Relaxed surfaces of InN2Li3 (Ia-3)

Miller indices refer to the conventional cell with roughly a = 10.1 Å. A slab's termination, or an adsorbate's site, needn't be the most stable one. Unless it was free, the lattice is the bulk crystal's, which may come from another functional.

A (111) slab (32 In, 96 Li and 64 N atoms), relaxed in r2SCAN:
192
Lattice="14.2735 0 0 7.1368 12.3612 0 0 0 24.8682" pbc="T T F"
Li 8.811 0.854 7.135
Li 3.471 4.304 7.135
Li 9.129 7.204 7.135
Li 1.839 0.966 7.252
Li 12.517 1.11 7.252
Li 14.021 3.967 7.314
Li 18.101 10.159 7.314
Li 7.054 10.286 7.252
Li 10.699 10.596 7.314
Li 16.133 7.1 7.362
Li 12.355 7.201 7.362
Li 14.332 10.422 7.362
In 5.265 1.064 7.571
In 10.72 4.028 7.571
In 7.137 4.12 7.64
In 5.425 7.27 7.571
N 14.274 8.241 7.878
N 7.173 2.005 7.951
N 5.287 5.147 7.951
N 16.042 5.144 8.009
N 8.951 5.209 7.951
N 12.454 5.163 8.006
N 17.849 8.204 8.006
N 10.708 8.258 8.009
N 16.071 11.32 8.009
N 12.518 11.356 8.006
N 14.29 2.014 8.058
Li 14.272 6.155 8.142
Li 12.468 9.286 8.142
Li 16.081 9.282 8.142
N 8.873 11.339 8.058
N 19.657 11.369 8.058
N 3.5 2.031 8.153
N 10.765 2.016 8.153
N 7.146 8.315 8.153
In 15.978 3.172 8.831
Li 17.699 5.993 8.784
Li 10.613 6.398 8.784
In 9.032 9.299 8.831
Li 14.508 12.332 8.784
In 17.81 12.251 8.831
In 0 0 8.91
Li 3.146 0.053 8.979
Li 8.914 2.467 8.96
Li 12.655 2.698 8.979
Li 4.817 3.408 8.96
Li 7.68 6.486 8.96
Li 5.609 9.61 8.979
Li 6.789 1.98 10.037
Li 9.164 4.89 10.037
Li 5.457 5.491 10.037
Li 15.854 5.591 10.021
Li 11.188 8.197 10.021
In 14.274 8.241 10.013
Li 15.778 10.935 10.021
In 12.59 5.132 10.221
In 17.808 8.337 10.221
In 12.423 11.253 10.221
Li 3.687 1.903 10.337
Li 10.782 2.241 10.337
Li 6.942 8.217 10.337
Li 14.283 2.157 10.687
Li 9 11.274 10.687
Li 19.538 11.291 10.687
N 8.904 3.029 10.916
N 5.308 3.135 10.916
N 10.755 6.107 10.91
N 7.198 6.197 10.916
N 17.881 6.26 10.91
N 14.185 12.355 10.91
N 10.727 0.057 11.025
N 1.823 3.043 11.025
N 12.508 3.089 11.016
N 14.25 6.24 11.027
N 16.018 9.221 11.027
N 8.861 9.261 11.025
N 12.553 9.262 11.027
N 19.618 9.287 11.016
N 10.695 12.346 11.016
N 0 0 11.084
Li 1.857 1.073 11.546
Li 12.416 1.072 11.546
Li 7.137 10.217 11.546
In 7.137 4.12 11.615
In 8.831 0.942 11.657
In 3.537 4.242 11.657
In 9.042 7.177 11.657
Li 5.435 1.213 11.757
Li 10.505 4.1 11.757
Li 14.662 4.327 11.778
Li 5.47 7.048 11.757
Li 15.936 7.133 11.815
Li 12.483 7.355 11.815
Li 10.69 9.861 11.778
Li 14.402 10.235 11.815
Li 17.468 10.534 11.778
Li 10.905 0.02 13.111
Li 1.702 2.907 13.111
Li 11.079 5.947 13.09
Li 14.145 6.247 13.053
Li 17.857 6.621 13.09
Li 16.064 9.127 13.053
Li 12.611 9.349 13.053
Li 8.804 9.434 13.111
Li 13.885 12.154 13.09
In 12.579 3.178 13.211
In 19.505 9.305 13.211
In 10.736 12.239 13.211
In 0 0 13.253
Li 5.28 3.048 13.322
Li 8.994 3.048 13.322
Li 7.136 6.265 13.322
N 5.314 1.077 13.843
N 7.137 4.12 13.784
N 10.683 4.063 13.843
N 5.413 7.22 13.843
N 15.994 7.22 13.841
N 12.529 7.261 13.841
N 14.297 10.241 13.841
N 8.902 1.031 13.852
N 3.579 4.136 13.852
N 8.929 7.194 13.852
N 1.829 0.985 13.952
N 12.506 1.091 13.952
N 14.362 4.126 13.958
N 10.666 10.221 13.958
N 7.075 10.285 13.952
N 17.792 10.375 13.958
Li 7.127 1.964 14.181
Li 5.274 5.207 14.181
Li 9.009 5.19 14.181
Li 10.628 1.879 14.532
Li 3.45 2.217 14.532
Li 7.332 8.265 14.532
In 16.124 5.228 14.648
In 10.739 8.145 14.648
In 15.957 11.349 14.648
Li 14.621 2.14 14.831
Li 12.769 5.547 14.847
Li 17.359 8.285 14.847
Li 12.693 10.891 14.847
Li 8.817 10.99 14.831
Li 19.383 11.592 14.831
In 14.274 8.241 14.855
Li 2.32 0.712 15.908
Li 8.755 1.422 15.889
Li 12.497 1.653 15.908
Li 3.991 4.068 15.889
Li 8.664 6.871 15.889
Li 6.594 9.996 15.908
In 5.432 0.948 16.037
In 7.137 4.12 15.958
In 10.737 4.23 16.037
In 5.242 7.183 16.037
Li 14.039 4.15 16.085
Li 17.934 10.084 16.085
Li 10.848 10.489 16.085
N 3.637 2.089 16.716
N 10.646 2.105 16.716
Li 12.466 7.199 16.726
Li 16.079 7.196 16.726
N 7.128 8.167 16.716
Li 14.275 10.327 16.726
N 7.12 2.106 16.81
N 5.401 5.142 16.81
N 8.89 5.113 16.81
N 14.237 2.116 16.917
N 16.029 5.126 16.862
N 12.476 5.161 16.859
N 17.839 8.224 16.859
N 10.698 8.278 16.862
N 8.987 11.335 16.917
N 12.505 11.338 16.859
N 16.093 11.319 16.862
N 19.596 11.272 16.917
N 14.274 8.241 16.99
In 0 0 17.228
In 10.69 0.092 17.297
In 1.871 3.057 17.297
In 8.848 9.212 17.297
Li 14.215 6.06 17.506
Li 16.192 9.281 17.506
Li 12.414 9.382 17.506
Li 7.39 0.153 17.554
Li 8.893 3.011 17.617
Li 5.298 3.154 17.617
Li 3.574 5.885 17.554
Li 7.22 6.196 17.617
Li 10.446 6.323 17.554
Li 12.599 3.267 17.733
Li 19.418 9.278 17.733
Li 10.803 12.178 17.733
